Relaxed point defects in WCaN2 (P-6m2)

Each is one defect in a periodic cell, named by the atoms that it adds and removes. Nearby atoms may have rearranged, and its site needn't be the most stable one. Unless it was free, the lattice is the bulk crystal's, which may come from another functional.

One N vacancy (Ca38N75W38, charge +1), relaxed in r2SCAN:
151
Lattice="-2.9999 -5.196 11.4798 -10.4996 -7.794 0 1.4999 -12.9899 0" pbc="T T T"
W -7.495 -18.172 0.002
W -9.001 -15.604 0.012
W -5.997 -15.59 0.007
W -2.998 -15.586 0.004
W -7.498 -12.996 0.004
W -4.497 -12.989 0.004
W -1.478 -12.975 0.011
W -9 -10.401 0.005
W -6.003 -10.394 0.004
W -3.002 -10.387 0.006
W -0.012 -10.367 0.001
W -7.52 -7.784 0.011
W -4.508 -7.793 0.006
W -1.507 -7.793 0.007
W -6.005 -5.193 0.007
W -3.005 -5.195 0.004
W -0.002 -5.202 0.005
W -1.5 -2.603 0.005
N -7.507 -16.476 1.264
N -4.496 -16.451 1.259
N -9.001 -13.864 1.26
N -5.997 -13.858 1.257
N -2.99 -13.851 1.259
N 0.02 -13.848 1.257
N -7.499 -11.264 1.257
N -4.502 -11.257 1.257
N -1.477 -11.245 1.263
N -9.017 -8.656 1.257
N -6.009 -8.658 1.259
N -3.007 -8.656 1.26
N 0.003 -8.678 1.264
N -7.527 -6.053 1.264
N -4.503 -6.062 1.257
N -1.503 -6.062 1.257
N -3.001 -3.466 1.256
N 0.001 -3.473 1.257
Ca -7.472 -19.937 2.921
Ca -9.001 -17.287 2.926
Ca -5.994 -17.317 2.872
Ca -10.505 -14.717 2.871
Ca -7.495 -14.717 2.87
Ca -4.496 -14.72 2.875
Ca -1.502 -14.731 2.869
Ca -8.999 -12.13 2.876
Ca -6 -12.127 2.875
Ca -3.007 -12.123 2.868
Ca -0.026 -12.14 2.921
Ca -10.5 -9.538 2.866
Ca -7.497 -9.537 2.87
Ca -4.504 -9.526 2.875
Ca -1.508 -9.523 2.87
Ca -5.995 -6.929 2.87
Ca -3.002 -6.928 2.876
Ca -4.499 -4.333 2.876
Ca -1.501 -4.333 2.875
N -9 -19.054 4.453
N -5.994 -19.053 4.487
N -10.507 -16.45 4.487
N -7.495 -16.45 4.486
N -4.499 -16.455 4.488
N -9.001 -13.859 4.489
N -6.001 -13.858 4.488
N -3 -13.857 4.489
N -0.002 -13.864 4.485
N -10.5 -11.263 4.488
N -7.501 -11.262 4.488
N -4.502 -11.261 4.488
N -1.507 -11.259 4.486
N -8.999 -8.669 4.484
N -6.003 -8.662 4.488
N -3.003 -8.662 4.488
N -4.501 -6.064 4.489
N -1.501 -6.064 4.489
N -3 -3.466 4.487
W -9 -20.786 5.734
W -10.503 -18.187 5.733
W -7.498 -18.187 5.734
W -4.497 -18.186 5.743
W -9.001 -15.587 5.744
W -5.999 -15.587 5.742
W -3.001 -15.59 5.744
W -10.502 -12.991 5.745
W -7.502 -12.991 5.744
W -4.502 -12.991 5.743
W -1.503 -12.993 5.745
W -9 -10.396 5.741
W -6.002 -10.393 5.743
W -3.006 -10.394 5.741
W -7.499 -7.796 5.744
W -4.501 -7.795 5.743
W -1.503 -7.793 5.742
W -3.001 -5.197 5.743
W -1.502 -2.602 5.741
N -10.5 -21.651 6.996
N -9 -19.053 6.986
N -6.001 -19.051 6.996
N -10.502 -16.459 6.995
N -7.5 -16.456 6.995
N -4.499 -16.456 6.999
N -1.5 -16.456 6.997
N -9.001 -13.858 6.999
N -6.003 -13.857 6.999
N -2.999 -13.858 7
N -10.502 -11.26 6.999
N -7.502 -11.26 6.999
N -4.502 -11.26 6.999
N -1.5 -11.258 6.996
N -9.001 -8.66 6.995
N -6.002 -8.662 6.999
N -3 -8.663 6.998
N -4.5 -6.062 7
N -1.502 -6.063 7
Ca -8.997 -22.519 8.608
Ca -10.499 -19.922 8.61
Ca -7.497 -19.917 8.612
Ca -12 -17.326 8.614
Ca -8.999 -17.324 8.609
Ca -5.998 -17.321 8.613
Ca -2.991 -17.317 8.622
Ca -10.501 -14.727 8.611
Ca -7.503 -14.724 8.615
Ca -4.504 -14.722 8.609
Ca -1.5 -14.735 8.623
Ca -12.01 -12.123 8.623
Ca -9.004 -12.128 8.614
Ca -6.003 -12.126 8.614
Ca -3.001 -12.126 8.612
Ca -7.502 -9.528 8.613
Ca -4.503 -9.529 8.613
Ca -6 -6.928 8.61
Ca -3.001 -6.936 8.609
N -10.497 -21.659 10.225
N -7.498 -21.649 10.23
N -12.001 -19.063 10.234
N -8.998 -19.055 10.228
N -5.989 -19.048 10.234
N -10.498 -16.461 10.229
N -7.502 -16.456 10.23
N -4.495 -16.452 10.223
N -11.999 -13.864 10.224
N -9.011 -13.856 10.236
N -6.005 -13.857 10.23
N -3.006 -13.859 10.224
N -10.51 -11.257 10.225
N -7.505 -11.261 10.23
N -4.503 -11.259 10.23
N -6.003 -8.661 10.229
N -3.001 -8.668 10.23
N -4.5 -6.065 10.223
N -1.504 -16.46 10.265
W -2.993 -5.233 11.472

One Ca vacancy (Ca37N76W38, charge -2), relaxed in r2SCAN:
151
Lattice="-2.9999 -5.196 11.4798 -10.4996 -7.794 0 1.4999 -12.9899 0" pbc="T T T"
W -8.998 -15.589 0
W -6.003 -15.59 0.002
W -3.004 -15.592 0.006
W -7.501 -12.982 0.004
W -4.5 -12.988 0.008
W -1.497 -12.99 0
W -6 -10.386 -0.001
W -2.994 -10.392 0.003
W -4.503 -7.793 -0.001
W -1.496 -7.796 0.004
W -3.003 -5.198 0.005
W 0.001 -5.19 0.004
W -1.499 -2.595 -0.001
N -8.989 -19.059 1.2
N 0.012 -13.85 1.249
N -6.01 -8.653 1.249
N -8.999 -8.647 1.2
N -7.511 -6.069 1.201
N -7.501 -16.468 1.251
N -4.52 -16.47 1.263
N -8.997 -13.852 1.261
N -6.004 -13.853 1.264
N -3 -13.861 1.264
N -4.495 -11.254 1.263
N -1.476 -11.268 1.26
N -10.495 -11.233 1.259
N -7.502 -11.231 1.26
N -2.997 -8.663 1.261
N 0.02 -8.675 1.259
N -4.522 -6.072 1.26
N -1.499 -6.063 1.265
N -3.003 -3.465 1.262
Ca -8.925 -17.451 2.869
Ca -6.075 -17.45 2.871
Ca -10.486 -14.746 2.869
Ca -7.5 -14.747 2.87
Ca -4.514 -14.744 2.871
Ca -1.477 -14.711 2.87
Ca -8.997 -12.099 2.869
Ca -6.01 -12.1 2.871
Ca -2.973 -12.126 2.871
Ca 0.151 -12.125 2.87
Ca -4.52 -9.513 2.87
Ca -1.478 -9.54 2.869
Ca -10.424 -9.397 2.868
Ca -7.574 -9.396 2.87
Ca -6.15 -6.928 2.869
Ca -3.025 -6.928 2.869
Ca -4.522 -4.342 2.87
Ca -1.485 -4.31 2.868
N -8.989 -19.058 4.539
N -6.011 -19.059 4.539
N -10.479 -16.469 4.479
N -7.5 -16.467 4.491
N -4.521 -16.47 4.48
N -8.996 -13.852 4.477
N -6.003 -13.853 4.479
N -3 -13.86 4.478
N 0.011 -13.849 4.489
N -4.495 -11.256 4.479
N -1.477 -11.267 4.48
N -10.496 -11.233 4.476
N -7.502 -11.232 4.48
N -6.011 -8.654 4.49
N -2.998 -8.665 4.478
N -9 -8.647 4.538
N -4.524 -6.073 4.478
N -1.5 -6.063 4.471
N -3.005 -3.464 4.475
W -8.997 -15.589 5.74
W -6.002 -15.589 5.741
W -3.005 -15.591 5.736
W 0 -15.584 5.737
W -10.498 -12.984 5.731
W -7.5 -12.983 5.736
W -4.5 -12.988 5.736
W -1.497 -12.989 5.74
W -6 -10.388 5.741
W -2.995 -10.393 5.737
W -4.504 -7.795 5.74
W -1.496 -7.797 5.733
W -3.005 -5.198 5.731
W -8.991 -20.777 5.759
W -10.494 -18.188 5.756
W -7.5 -18.195 5.76
W -4.507 -18.189 5.756
W -8.999 -10.385 5.754
W -7.509 -7.788 5.76
N -10.505 -21.652 7.003
N -5.997 -19.051 7.027
N -9.003 -19.049 7.027
N -1.504 -16.457 6.989
N -10.498 -16.447 7
N -7.499 -16.448 7.007
N -4.501 -16.449 7.002
N -8.998 -13.852 6.992
N -5.999 -13.853 6.997
N -3.003 -13.857 6.995
N -10.504 -11.261 6.996
N -7.493 -11.26 7.002
N -4.496 -11.259 6.997
N -1.503 -11.26 7.003
N -9 -8.663 7.026
N -5.995 -8.663 7.007
N -2.996 -8.662 6.995
N -4.496 -6.067 6.998
N -1.5 -6.064 6.985
Ca -9.004 -22.515 8.609
Ca -10.5 -19.918 8.616
Ca -7.502 -19.917 8.624
Ca -11.996 -17.318 8.609
Ca -8.995 -17.317 8.615
Ca -6.002 -17.321 8.616
Ca -3.003 -17.326 8.604
Ca -10.495 -14.718 8.602
Ca -7.496 -14.72 8.61
Ca -4.498 -14.723 8.61
Ca -1.5 -14.723 8.603
Ca -12.002 -12.126 8.594
Ca -8.998 -12.123 8.604
Ca -5.995 -12.125 8.611
Ca -2.998 -12.124 8.611
Ca -7.5 -9.527 8.615
Ca -4.499 -9.528 8.61
Ca -6.001 -6.933 8.616
Ca -3 -6.931 8.602
N -10.502 -21.645 10.216
N -7.502 -21.646 10.223
N -6.002 -19.054 10.23
N -12 -19.048 10.225
N -9.001 -19.047 10.23
N -10.495 -16.454 10.217
N -7.496 -16.453 10.227
N -4.504 -16.457 10.218
N -1.504 -16.454 10.192
N -12 -13.86 10.191
N -8.994 -13.857 10.212
N -5.996 -13.856 10.224
N -2.999 -13.85 10.217
N -10.498 -11.257 10.193
N -7.494 -11.262 10.219
N -4.499 -11.258 10.227
N -6.002 -8.664 10.226
N -3.005 -8.663 10.216
N -4.504 -6.066 10.214
W -10.501 -23.392 11.46
W -12 -15.58 11.462
W -2.995 -15.59 11.463
W -13.491 -12.985 11.459
W -10.509 -12.984 11.459
W -9.006 -10.395 11.465
